Relaxed point defects in LiCu3P4Y8O8 (P63mc)

Each is one defect in a periodic cell, named by the atoms that it adds and removes. Nearby atoms may have rearranged, and its site needn't be the most stable one. Unless it was free, the lattice is the bulk crystal's, which may come from another functional.

P in place of one Cu atom (Cu17Li6O48P25Y48, charge +2), relaxed in r2SCAN:
144
Lattice="11.6319 6.7157 0 0 13.4314 0 0 0 14.099" pbc="T T T"
O 5.804 14.557 0.661
O 3.893 4.462 0.828
O 5.82 7.845 0.832
O 7.754 11.201 0.828
O 1.96 14.544 0.828
O 9.684 14.545 0.829
O 11.625 17.9 0.832
O 1.941 7.836 0.851
O 9.695 7.83 0.852
O 0.016 4.469 0.986
O 3.888 11.221 0.981
O 7.734 17.883 0.981
Y 5.857 12.357 1.316
Y 7.735 15.611 1.317
Y 3.891 15.662 1.322
Y 0.008 2.195 1.395
Y 1.981 5.611 1.394
Y 5.789 5.641 1.363
Y 3.883 8.927 1.401
Y 7.757 8.957 1.418
Y 1.887 12.311 1.362
Y 9.687 12.315 1.363
Y 11.628 15.667 1.418
Y 9.719 19.035 1.401
Li 3.924 11.224 3.153
Li 11.629 11.195 3.174
Li 7.751 17.854 3.152
Cu 3.905 4.424 3.548
P 3.899 6.677 3.521
P 1.962 10.094 3.55
Cu 7.723 11.21 3.545
P 0.048 13.432 3.521
P 7.803 13.399 3.517
P 5.844 14.541 3.524
Cu 9.655 14.567 3.545
P 1.956 3.347 3.559
P 7.748 6.688 3.551
Cu 1.939 7.835 3.553
Cu 5.823 7.831 3.552
Cu 9.694 7.83 3.554
P 5.825 10.059 3.567
P 9.665 10.081 3.554
Cu 0.008 11.186 3.553
P 3.953 13.494 3.573
P 11.609 13.453 3.554
Cu 2.004 14.549 3.551
P 5.796 16.706 3.575
P 9.71 16.789 3.567
Y 0.002 2.26 5.646
Y 1.921 5.584 5.646
Y 3.885 8.997 5.636
Y 9.658 18.998 5.637
Y 5.835 5.609 5.684
Y 7.753 8.963 5.687
Y 1.938 12.288 5.686
Y 5.794 12.325 5.712
Y 9.74 12.285 5.668
Y 7.73 15.682 5.712
Y 11.621 15.667 5.686
Y 3.881 15.669 5.792
O 0.014 4.469 6.206
O 3.887 4.462 6.241
O 7.732 4.465 6.213
O 1.929 7.846 6.209
O 5.83 7.845 6.232
O 9.679 7.836 6.209
O 3.876 11.217 6.212
O 7.753 11.196 6.233
O 1.958 14.55 6.24
O 9.689 14.549 6.232
O 11.63 17.892 6.232
O 5.784 14.568 6.382
O 1.936 5.602 7.892
O 5.817 5.61 7.914
O 9.678 5.592 7.887
O 3.872 8.968 7.888
O 11.626 8.954 7.892
O 1.928 12.304 7.914
O 5.816 12.29 7.932
O 9.708 12.302 7.906
O 7.771 15.681 7.933
O 0 8.951 8.032
O 7.759 8.954 8.032
O 3.842 2.257 8.082
Y 1.886 1.097 8.501
Y 0.005 4.474 8.502
Y 3.869 4.531 8.501
Y 7.753 4.482 8.511
Y 1.97 7.821 8.467
Y 5.779 7.832 8.485
Y 9.721 7.812 8.467
Y 3.874 11.189 8.509
Y 7.762 11.224 8.489
Y 9.668 14.527 8.488
Y 11.615 17.942 8.485
Y 5.845 14.532 8.564
Li 3.856 2.25 10.245
Li 7.758 8.949 10.223
Li 0.005 8.953 10.223
P 1.913 3.372 10.607
P 5.823 3.371 10.599
Cu 1.932 5.607 10.599
Cu 5.816 5.604 10.598
Cu 9.687 5.602 10.6
P 3.87 6.722 10.57
P 7.752 6.711 10.606
P 11.622 6.717 10.571
Cu 3.869 8.956 10.6
Cu 11.62 8.954 10.599
P 1.94 10.077 10.605
P 5.807 10.063 10.601
P 9.694 10.075 10.603
Cu 1.931 12.307 10.599
Cu 5.817 12.295 10.601
Cu 9.704 12.305 10.603
P 3.868 13.416 10.597
P 7.761 13.427 10.571
P 11.629 13.428 10.604
Cu 7.768 15.677 10.601
P 9.696 16.8 10.601
Y 1.946 1.127 12.642
Y 3.874 4.465 12.642
Y 7.764 11.151 12.644
Y 5.783 14.568 12.566
Y 9.732 14.563 12.645
Y 0.008 4.472 12.693
Y 7.756 4.483 12.684
Y 9.668 7.846 12.668
Y 1.915 7.85 12.667
Y 5.839 7.863 12.653
Y 3.874 11.187 12.685
Y 11.619 17.872 12.653
O 3.847 2.255 13.194
O 5.81 12.277 13.219
O 7.78 15.692 13.22
O 0.001 2.248 13.27
O 1.931 5.591 13.27
O 5.831 5.604 13.251
O 9.67 5.588 13.273
O 0.005 8.949 13.253
O 3.871 8.978 13.272
O 7.761 8.951 13.253
O 1.939 12.294 13.25
O 9.719 12.296 13.25

Li in place of one O atom (Cu18Li7O47P24Y48, charge +1), relaxed in r2SCAN:
144
Lattice="11.6319 6.7157 0 0 13.4314 0 0 0 14.099" pbc="T T T"
O 0.004 4.477 0.91
O 3.882 4.473 0.855
O 1.937 7.839 0.855
O 5.823 7.837 0.852
O 9.69 7.834 0.855
O 0.002 11.187 0.852
O 7.753 11.189 0.855
O 1.944 14.549 0.855
O 5.811 14.554 0.85
O 9.696 14.554 0.856
O 3.88 11.193 0.993
O 7.756 17.907 0.993
Y 0.002 2.149 1.381
Y 2.019 5.641 1.38
Y 5.799 5.615 1.425
Y 3.886 8.927 1.426
Y 7.746 8.948 1.435
Y 0.001 8.966 1.435
Y 1.915 12.318 1.425
Y 5.839 12.332 1.425
Y 9.619 12.355 1.382
Y 7.749 15.641 1.425
Y 3.889 15.663 1.434
Y 9.722 19.035 1.425
Li 0.003 4.477 2.706
Li 7.755 4.476 3.206
Li 3.879 11.193 3.206
Cu 1.937 1.148 3.532
Cu 3.85 4.464 3.531
P 3.889 6.72 3.535
Cu 1.913 7.817 3.532
Cu 9.697 7.866 3.531
Cu 7.784 11.179 3.531
P 0.003 13.419 3.535
P 7.748 13.436 3.535
Cu 9.719 14.533 3.53
P 1.879 3.392 3.62
P 5.793 3.359 3.553
P 0.003 6.644 3.617
P 7.774 6.735 3.553
Cu 5.825 7.838 3.566
P 1.932 10.048 3.552
P 5.843 10.076 3.554
P 9.759 10.108 3.616
Cu 0.003 11.183 3.566
P 3.867 13.451 3.553
Cu 5.809 14.556 3.567
P 9.705 16.767 3.553
Li -0.001 4.477 4.686
Y 5.868 5.594 5.638
Y 3.902 8.998 5.637
Y 1.967 12.268 5.638
Y 5.768 12.31 5.638
Y 7.733 15.714 5.639
Y 9.668 18.985 5.637
Y 0.002 2.001 5.671
Y 3.866 2.246 5.687
Y 2.145 5.714 5.672
Y 0.001 8.94 5.688
Y 7.768 8.961 5.688
Y 9.49 12.431 5.67
O 5.845 7.851 6.229
O 0.001 11.159 6.229
O 3.879 11.193 6.208
O 5.787 14.568 6.23
O 7.756 17.908 6.208
O 3.947 4.469 6.259
O 9.653 7.783 6.257
O 1.964 7.896 6.258
O 7.69 11.184 6.258
O 1.98 14.495 6.259
O 9.667 14.612 6.259
O 0 2.25 7.886
O 1.929 5.59 7.886
O 5.84 5.607 7.912
O 3.897 8.969 7.911
O 1.941 12.286 7.912
O 5.794 12.323 7.912
O 9.704 12.306 7.888
O 7.733 15.684 7.913
O 9.691 19.003 7.911
O 3.869 2.243 8.054
O 0 8.945 8.053
O 7.762 8.959 8.053
Y 0 4.477 8.509
Y 3.894 4.513 8.502
Y 7.755 4.477 8.506
Y 1.976 7.832 8.502
Y 5.79 7.82 8.481
Y 9.715 7.804 8.501
Y -0.001 11.223 8.481
Y 3.878 11.193 8.506
Y 7.738 11.229 8.502
Y 1.916 14.518 8.501
Y 5.84 14.537 8.482
Y 9.653 14.547 8.502
Li 3.877 2.239 10.251
Li 0 8.954 10.251
Li 7.755 8.955 10.25
Cu -0.001 2.237 10.612
P 1.929 3.364 10.613
P 5.817 3.368 10.622
Cu 1.94 5.599 10.612
Cu 5.824 5.6 10.613
P 3.88 6.719 10.576
P 7.757 6.709 10.621
Cu 3.884 8.958 10.612
P 1.946 10.074 10.621
P 5.811 10.082 10.622
P 9.7 10.08 10.613
Cu 1.939 12.303 10.613
Cu 5.809 12.318 10.612
Cu 9.693 12.313 10.611
P 3.869 13.424 10.621
P 7.749 13.434 10.576
P 11.629 13.422 10.614
Cu 7.746 15.674 10.612
P 9.682 16.788 10.621
Cu 9.693 19.021 10.613
P 11.63 20.143 10.577
Y 3.887 4.449 12.671
Y 0 4.477 12.699
Y 7.755 4.476 12.72
Y 5.836 7.847 12.681
Y 9.663 7.842 12.672
Y 1.918 7.858 12.672
Y -0.001 11.169 12.681
Y 3.878 11.193 12.72
Y 7.745 11.164 12.672
Y 1.967 14.556 12.671
Y 5.793 14.563 12.681
Y 9.713 14.573 12.672
O 0 2.23 13.26
O 3.878 2.238 13.262
O 1.947 5.601 13.26
O 5.831 5.589 13.283
O 9.68 5.588 13.284
O 0 8.956 13.262
O 3.878 8.97 13.284
O 7.753 8.953 13.263
O 1.953 12.303 13.283
O 5.804 12.305 13.284
O 9.687 12.316 13.261
O 7.754 15.684 13.283

Li in place of one O atom (Cu18Li7O47P24Y48, charge +3), loosely relaxed in r2SCAN:
144
Lattice="11.6319 6.7157 0 0 13.4314 0 0 0 14.099" pbc="T T T"
O 1.873 1.14 0.849
O 3.83 4.526 0.848
O 7.798 4.511 0.821
O 1.934 7.841 0.846
O 9.682 7.844 0.847
O 3.855 11.139 0.832
O 7.75 11.167 0.832
O 9.729 14.575 0.84
O 5.801 7.828 0.855
O 11.627 17.924 0.853
O 11.613 11.203 0.972
Y 1.943 5.649 1.407
Y 5.832 5.591 1.418
Y 9.699 5.63 1.416
Y 3.857 8.937 1.419
Y 7.746 8.934 1.426
Y 11.589 8.923 1.408
Y 0.023 8.969 1.427
Y 1.943 12.304 1.419
Y 3.667 2.361 1.505
Y 9.701 12.312 1.469
Y 5.735 12.04 1.577
Y 7.943 15.862 1.574
Li 0.006 4.475 3.241
Cu 5.805 14.557 3.252
P 7.73 13.446 3.378
P 3.895 13.451 3.381
P 5.81 16.764 3.383
P 7.749 6.725 3.524
Cu 5.808 7.826 3.522
Cu 9.676 7.847 3.548
P 5.818 10.045 3.536
P 1.928 10.075 3.528
Cu 0.003 11.205 3.523
P 9.72 16.803 3.534
P 1.946 3.354 3.561
Cu 3.892 4.487 3.574
P 3.865 6.722 3.57
P 11.62 6.725 3.573
Cu 1.921 7.844 3.55
P 9.683 10.076 3.579
Cu 7.755 11.202 3.578
P 11.627 13.44 3.583
Cu 1.937 14.533 3.577
Cu 9.686 14.546 3.575
Li 7.738 4.489 3.922
Li 3.858 11.203 3.93
Y 1.904 5.597 5.63
Y 9.707 5.632 5.64
Y 5.773 5.655 5.641
Y 3.856 8.928 5.639
Y 11.617 8.981 5.629
Y 1.862 12.321 5.642
Y 5.835 12.334 5.63
Y 9.755 12.281 5.63
Y 7.743 15.643 5.63
Y 3.872 2.245 5.663
Y 7.749 8.96 5.672
Y 11.626 15.668 5.671
O 7.712 4.468 6.045
O 3.863 11.24 6.043
O 0.007 4.471 6.207
O 3.881 4.453 6.206
O 1.91 7.855 6.245
O 5.817 7.859 6.242
O 9.66 7.854 6.244
O 7.752 11.217 6.195
O 9.669 14.545 6.198
O 1.966 14.561 6.206
O 5.802 14.557 6.181
O 11.61 17.893 6.242
O 1.929 5.602 7.892
O 5.815 5.608 7.876
O 9.648 5.581 7.883
O 3.868 9.004 7.881
O 11.624 8.959 7.892
O 1.927 12.307 7.876
O 5.784 12.307 7.874
O 9.707 12.305 7.89
O 7.741 15.703 7.876
O 3.871 2.246 8.028
O 7.735 8.984 8.044
O 11.596 15.671 8.043
Y 7.729 4.498 8.443
Y 3.846 11.207 8.443
Y 5.835 14.539 8.446
Y 1.882 1.11 8.462
Y 0.005 4.475 8.495
Y 3.855 4.535 8.462
Y 1.953 7.828 8.489
Y 5.775 7.834 8.485
Y 9.708 7.826 8.486
Y 7.759 11.242 8.459
Y 9.652 14.524 8.461
Y 11.613 17.942 8.486
Li 3.852 2.255 10.136
Li 7.738 8.963 10.238
Li 11.615 15.682 10.257
P 3.858 6.728 10.549
P 11.614 6.728 10.548
Cu 5.798 12.317 10.538
P 7.737 13.442 10.516
Cu 7.739 15.684 10.546
P 1.929 3.364 10.636
P 5.804 3.382 10.586
Cu 1.922 5.601 10.622
Cu 5.794 5.606 10.58
Cu 9.679 5.594 10.588
P 7.735 6.706 10.591
Cu 3.872 8.972 10.591
Cu 11.621 8.97 10.621
P 1.938 10.098 10.589
P 9.684 10.091 10.624
Cu 1.923 12.328 10.582
Cu 9.675 12.323 10.593
P 3.853 13.43 10.58
P 11.611 13.43 10.624
P 5.795 10.103 10.658
P 9.653 16.792 10.663
Y 5.697 14.615 12.407
Y 7.748 11.089 12.635
Y 9.774 14.603 12.646
Y 1.944 1.144 12.69
Y 3.862 4.46 12.689
Y 7.734 4.52 12.668
Y 5.809 7.84 12.685
Y 9.665 7.841 12.67
Y 1.919 7.86 12.67
Y 3.846 11.201 12.68
Y 11.601 11.214 12.715
Y 11.629 17.914 12.684
O 9.688 5.614 13.243
O 7.742 8.929 13.245
O 0.017 8.982 13.243
O 3.862 8.953 13.245
O 1.902 5.6 13.26
O 5.802 5.583 13.255
O 11.609 8.988 13.26
O 1.949 12.335 13.257
O 9.568 12.385 13.3
O 3.956 15.624 13.371
O 5.943 12.648 13.501
O 7.522 15.337 13.517
Li 7.636 13.471 14.039

Li in place of one O atom (Cu18Li7O47P24Y48, charge -1), relaxed in r2SCAN:
144
Lattice="11.6319 6.7157 0 0 13.4314 0 0 0 14.099" pbc="T T T"
O 0.004 11.187 0.85
O 7.754 11.191 0.849
O 5.809 14.555 0.844
O 9.695 14.552 0.849
O 0.008 4.474 0.913
O 3.88 4.474 0.851
O 1.939 7.84 0.851
O 5.824 7.835 0.85
O 9.69 7.833 0.851
O 1.942 14.55 0.85
O 3.882 11.194 0.986
O 7.755 17.904 0.986
Y 2.016 5.643 1.381
Y 5.802 5.611 1.426
Y 3.889 8.932 1.426
Y 11.63 8.866 1.382
Y 7.747 8.956 1.443
Y 1.92 12.318 1.426
Y 5.844 12.335 1.429
Y 9.615 12.357 1.395
Y 7.749 15.635 1.429
Y 3.891 15.662 1.439
Y 11.627 15.677 1.443
Y 9.719 19.029 1.426
Li 0.005 4.475 2.723
Li 3.89 11.2 3.24
Li 7.755 17.895 3.238
Cu 1.933 1.156 3.523
P 5.786 3.362 3.537
Cu 3.842 4.463 3.523
P 3.888 6.718 3.52
P 7.775 6.728 3.54
Cu 1.916 7.819 3.53
Cu 9.696 7.863 3.528
P 1.939 10.051 3.54
P 5.844 10.069 3.53
P 0.003 13.421 3.519
P 7.736 13.442 3.524
P 3.86 13.456 3.536
P 9.712 16.77 3.53
P 1.866 3.4 3.619
P 0.001 6.651 3.599
Cu 5.826 7.831 3.559
P 9.752 10.106 3.598
Cu 0.009 11.186 3.559
Cu 7.78 11.181 3.559
Cu 9.715 14.535 3.559
Cu 5.797 14.562 3.577
Li 11.552 11.24 4.734
Y 5.873 5.583 5.635
Y 3.91 9.002 5.633
Y 1.979 12.269 5.634
Y 9.669 18.977 5.632
Y 0.012 2 5.667
Y 3.827 2.268 5.703
Y 2.153 5.707 5.667
Y 7.767 8.921 5.702
Y 0.036 8.961 5.703
Y 5.852 12.364 5.691
Y 9.371 12.499 5.742
Y 7.727 15.615 5.69
O 7.759 4.502 6.191
O 5.83 7.838 6.226
O 7.674 11.05 6.242
O 0.005 11.18 6.225
O 3.859 11.177 6.19
O 5.677 14.631 6.216
O 9.776 14.694 6.242
O 3.953 4.482 6.261
O 9.67 7.777 6.252
O 1.978 7.885 6.253
O 1.972 14.483 6.261
O 0.006 2.225 7.891
O 1.954 5.598 7.891
O 5.834 5.614 7.915
O 3.897 8.953 7.911
O 9.826 12.236 7.897
O 1.932 12.288 7.914
O 5.68 12.263 7.937
O 7.726 15.813 7.937
O 9.705 19.013 7.911
O 3.84 2.26 8.073
O 7.763 8.915 8.067
O 0.038 8.966 8.068
Y 5.937 14.48 8.431
Y 0.038 4.456 8.494
Y 3.902 4.512 8.505
Y 7.759 4.517 8.495
Y 1.978 7.825 8.5
Y 5.789 7.822 8.48
Y 9.72 7.807 8.5
Y 3.844 11.169 8.494
Y 7.738 11.335 8.454
Y 1.921 14.511 8.503
Y 9.56 14.495 8.453
Y 11.63 17.938 8.48
Li 7.757 8.982 10.172
Li 3.904 15.654 10.174
Li 11.609 15.654 10.169
Cu 0.008 2.237 10.619
P 1.946 3.353 10.629
P 5.818 3.37 10.642
Cu 1.945 5.591 10.619
Cu 5.831 5.605 10.623
Cu 9.691 5.594 10.622
P 0.004 6.707 10.635
P 3.882 6.717 10.587
P 7.759 6.726 10.638
Cu 3.879 8.958 10.622
P 1.932 10.063 10.639
P 5.811 10.078 10.639
P 9.703 10.074 10.634
Cu 1.939 12.295 10.623
Cu 5.807 12.313 10.595
Cu 9.702 12.308 10.588
P 0.001 13.426 10.588
P 3.867 13.422 10.641
P 7.754 13.432 10.577
Cu 7.749 15.678 10.595
P 9.686 16.791 10.637
Y 3.889 4.442 12.67
Y 9.657 7.848 12.671
Y 1.91 7.86 12.671
Y 5.843 7.853 12.681
Y 3.882 11.194 12.718
Y 7.749 11.167 12.668
Y 11.63 11.194 12.699
Y 1.976 14.558 12.67
Y 5.795 14.562 12.674
Y 9.713 14.569 12.668
Y 7.756 17.904 12.718
Y 11.63 17.875 12.68
O 0.001 2.23 13.263
O 1.947 5.601 13.263
O 5.831 5.589 13.286
O 3.88 8.969 13.287
O 7.753 8.96 13.275
O 1.953 12.303 13.286
O 5.805 12.305 13.286
O 9.692 12.313 13.271
O 3.88 15.669 13.271
O 7.755 15.683 13.286
O 11.627 15.668 13.275
O 9.682 19.019 13.287

Li in place of one O atom (Cu18Li7O47P24Y48, charge -3), relaxed in r2SCAN:
144
Lattice="11.6319 6.7157 0 0 13.4314 0 0 0 14.099" pbc="T T T"
O 3.935 4.498 0.784
O 5.817 7.837 0.817
O 9.546 7.838 0.812
O 1.981 7.88 0.786
O 0.007 11.035 0.828
O 7.683 11.06 0.814
O 2.093 14.551 0.808
O 5.682 14.629 0.831
O 9.772 14.679 0.809
O 7.727 4.49 0.994
O 3.878 11.162 0.993
Y 0.002 1.894 1.324
Y 3.855 2.296 1.345
Y 0.037 8.909 1.348
Y 9.393 12.485 1.328
Y 5.82 5.62 1.408
Y 2.141 5.712 1.387
Y 3.897 8.946 1.408
Y 7.733 8.939 1.353
Y 1.824 12.352 1.352
Y 5.906 12.403 1.354
Y 7.732 15.546 1.351
Y 9.817 19.061 1.353
Li 11.573 11.157 2.3
Li 3.876 11.227 3.046
Li 7.783 17.89 3.043
Cu 1.935 1.149 3.514
P 1.872 3.395 3.454
Cu 3.851 4.464 3.549
P 0.001 6.638 3.45
P 3.886 6.719 3.511
Cu 1.913 7.818 3.55
Cu 5.823 7.837 3.529
Cu 9.688 7.853 3.516
P 9.742 10.099 3.468
Cu 0.01 11.17 3.511
Cu 7.767 11.178 3.515
P 0.002 13.41 3.516
P 7.739 13.44 3.523
Cu 9.717 14.532 3.516
Cu 5.8 14.569 3.51
P 5.807 3.374 3.565
P 7.765 6.713 3.568
P 1.951 10.053 3.567
P 5.818 10.08 3.569
P 3.865 13.45 3.581
P 9.704 16.767 3.581
Li 11.629 11.193 4.33
Y 5.86 5.582 5.614
Y 7.746 8.949 5.604
Y 3.888 8.997 5.613
Y 1.965 12.29 5.611
Y 5.782 12.31 5.611
Y 3.888 15.655 5.61
Y 7.748 15.7 5.61
Y 11.625 15.687 5.609
Y 9.674 18.998 5.61
Y 2.021 5.643 5.672
Y 11.629 8.85 5.662
Y 9.601 12.361 5.661
O 0.004 4.478 6.142
O 3.885 4.477 6.196
O 1.941 7.84 6.194
O 5.817 7.835 6.189
O 9.688 7.826 6.198
O 0.004 11.188 6.199
O 3.878 11.195 6.203
O 7.744 11.193 6.2
O 1.941 14.544 6.202
O 5.811 14.556 6.2
O 9.69 14.555 6.201
O 7.759 17.906 6.203
O 0 2.227 7.878
O 1.951 5.603 7.885
O 5.816 5.598 7.874
O 9.696 5.6 7.875
O 3.876 8.953 7.874
O 7.75 8.951 7.864
O 1.936 12.313 7.877
O 5.819 12.317 7.876
O 9.68 12.32 7.879
O 3.877 15.666 7.873
O 7.753 15.664 7.875
O 11.628 15.677 7.871
Y 3.891 4.439 8.472
Y 5.835 7.848 8.454
Y 9.658 7.845 8.477
Y 1.91 7.867 8.471
Y 3.879 11.198 8.47
Y 7.743 11.159 8.476
Y 11.624 11.191 8.452
Y 1.969 14.554 8.479
Y 5.798 14.56 8.464
Y 9.712 14.578 8.477
Y 7.759 17.905 8.471
Y 11.628 17.893 8.463
P 1.945 3.361 10.502
P 5.802 3.363 10.511
Cu 1.94 5.6 10.515
Cu 5.826 5.601 10.525
P 0.002 6.723 10.5
P 7.753 6.729 10.513
Cu 3.884 8.961 10.524
P 1.933 10.063 10.512
P 5.826 10.07 10.512
P 9.699 10.08 10.483
Cu 9.703 12.314 10.549
P 3.87 13.423 10.51
P 9.681 16.792 10.504
Cu 0.005 2.247 10.558
Cu 9.685 5.595 10.557
P 3.882 6.72 10.563
P 11.63 6.716 10.587
Cu 1.94 12.297 10.555
Cu 5.81 12.308 10.559
P 7.752 13.434 10.587
Cu 7.741 15.679 10.561
Li 7.787 8.974 11.04
Li 3.873 15.642 11.028
Li 11.604 15.681 11.029
Y 3.888 4.512 12.637
Y 1.972 7.834 12.636
Y 0.041 4.502 12.675
Y 7.716 4.5 12.694
Y 5.802 7.827 12.655
Y 9.811 7.758 12.697
Y 3.877 11.15 12.691
Y 7.748 11.332 12.699
Y 1.828 14.465 12.696
Y 5.916 14.487 12.708
Y 9.567 14.498 12.696
Y 11.628 18.034 12.708
O 3.871 2.282 13.067
O 0.027 8.923 13.066
O 7.732 8.944 13.075
O 5.824 5.62 13.247
O 3.902 8.952 13.247
O 11.623 9.094 13.241
O 2.044 12.217 13.228
O 5.686 12.263 13.23
O 7.725 15.806 13.227
O 9.584 18.939 13.23
O 1.968 5.621 13.254
O 9.811 12.244 13.251

Li in place of one O atom (Cu18Li7O47P24Y48, charge +2, atomic moments summing to 0.5 μB), relaxed in r2SCAN:
144
Lattice="11.6319 6.7157 0 0 13.4314 0 0 0 14.099" pbc="T T T"
O 1.883 1.123 0.845
O 3.847 4.524 0.844
O 7.776 4.499 0.82
O 1.933 7.843 0.846
O 9.682 7.84 0.847
O 3.861 11.163 0.828
O 7.752 11.191 0.84
O 9.708 14.557 0.847
O 5.8 7.83 0.854
O 11.627 17.927 0.854
O 11.607 11.208 0.969
Y 1.952 5.641 1.411
Y 5.828 5.59 1.424
Y 9.689 5.616 1.42
Y 3.86 8.949 1.421
Y 7.745 8.944 1.435
Y 11.6 8.921 1.412
Y 0.009 8.969 1.435
Y 1.947 12.307 1.426
Y 3.709 2.336 1.487
Y 9.693 12.315 1.478
Y 5.738 12.092 1.557
Y 7.906 15.839 1.554
Cu 5.811 14.553 3.125
Li 0.002 4.477 3.24
P 1.944 3.356 3.549
P 7.749 6.725 3.517
Cu 1.925 7.845 3.544
Cu 5.807 7.83 3.523
Cu 9.677 7.843 3.543
P 1.928 10.075 3.52
P 5.814 10.054 3.526
Cu 0 11.203 3.525
P 3.889 13.447 3.464
P 7.739 13.441 3.486
P 5.81 16.772 3.461
P 9.71 16.802 3.526
Cu 3.885 4.487 3.566
P 3.865 6.721 3.566
P 11.621 6.725 3.568
P 9.682 10.072 3.572
Cu 7.752 11.195 3.577
P 11.63 13.443 3.575
Cu 1.933 14.541 3.568
Cu 9.691 14.552 3.576
Li 7.741 4.491 3.931
Li 3.859 11.198 3.936
Y 1.903 5.593 5.628
Y 5.772 5.632 5.639
Y 9.713 5.63 5.642
Y 3.859 8.922 5.641
Y 11.618 8.987 5.628
Y 1.885 12.334 5.639
Y 9.731 12.293 5.629
Y 5.836 12.356 5.619
Y 7.727 15.632 5.619
Y 3.883 15.668 5.643
Y 7.746 8.958 5.672
Y 11.625 15.674 5.672
O 7.732 4.479 6.06
O 3.864 11.213 6.059
O 1.954 1.141 6.217
O 0.001 4.476 6.203
O 3.867 4.455 6.216
O 1.908 7.853 6.244
O 5.819 7.85 6.241
O 9.661 7.854 6.243
O 7.747 11.195 6.21
O 5.796 14.563 6.212
O 9.686 14.557 6.211
O 11.62 17.898 6.241
O 1.923 5.603 7.894
O 5.815 5.596 7.88
O 9.659 5.586 7.886
O 3.87 8.99 7.885
O 11.618 8.966 7.894
O 1.939 12.313 7.879
O 5.781 12.309 7.874
O 9.7 12.308 7.89
O 7.741 15.704 7.876
O 3.867 2.245 8.039
O 7.736 8.973 8.048
O 11.606 15.677 8.046
Y 7.737 4.492 8.438
Y 3.856 11.201 8.438
Y 1.882 1.116 8.461
Y 3.852 4.528 8.462
Y 1.953 7.826 8.486
Y 5.775 7.826 8.483
Y 9.71 7.827 8.485
Y 7.751 11.243 8.46
Y 11.628 11.196 8.491
Y 5.836 14.54 8.457
Y 9.649 14.53 8.462
Y 11.621 17.947 8.483
Li 3.852 2.254 10.145
Li 7.738 8.96 10.233
Li 11.618 15.682 10.248
P 7.737 13.441 10.51
P 1.923 3.367 10.627
P 5.803 3.377 10.598
Cu 1.92 5.603 10.618
Cu 5.796 5.602 10.582
Cu 9.679 5.595 10.59
P 3.858 6.727 10.553
P 7.735 6.705 10.594
P 11.614 6.728 10.553
Cu 3.872 8.97 10.595
Cu 11.617 8.97 10.618
P 1.939 10.097 10.591
P 5.797 10.099 10.646
P 9.682 10.091 10.622
Cu 1.925 12.327 10.585
Cu 5.798 12.319 10.55
Cu 9.675 12.323 10.599
P 3.855 13.433 10.593
P 11.611 13.432 10.622
Cu 7.738 15.682 10.554
P 9.659 16.794 10.649
Y 5.684 14.624 12.458
Y 7.745 11.09 12.635
Y 9.774 14.607 12.643
Y 1.935 1.14 12.687
Y 3.859 4.47 12.686
Y 7.733 4.5 12.668
Y 5.808 7.839 12.687
Y 9.662 7.842 12.674
Y 1.918 7.861 12.674
Y 3.858 11.208 12.675
Y 11.596 11.215 12.716
Y 11.627 17.914 12.687
O 9.682 5.61 13.248
O 3.863 8.961 13.248
O 1.898 5.6 13.264
O 5.807 5.589 13.253
O 7.739 8.931 13.253
O 0.014 8.982 13.252
O 11.608 8.989 13.264
O 1.944 12.326 13.254
O 9.57 12.384 13.296
O 3.909 15.651 13.334
O 5.964 12.574 13.423
O 7.601 15.374 13.432
Li 7.632 13.482 14.005
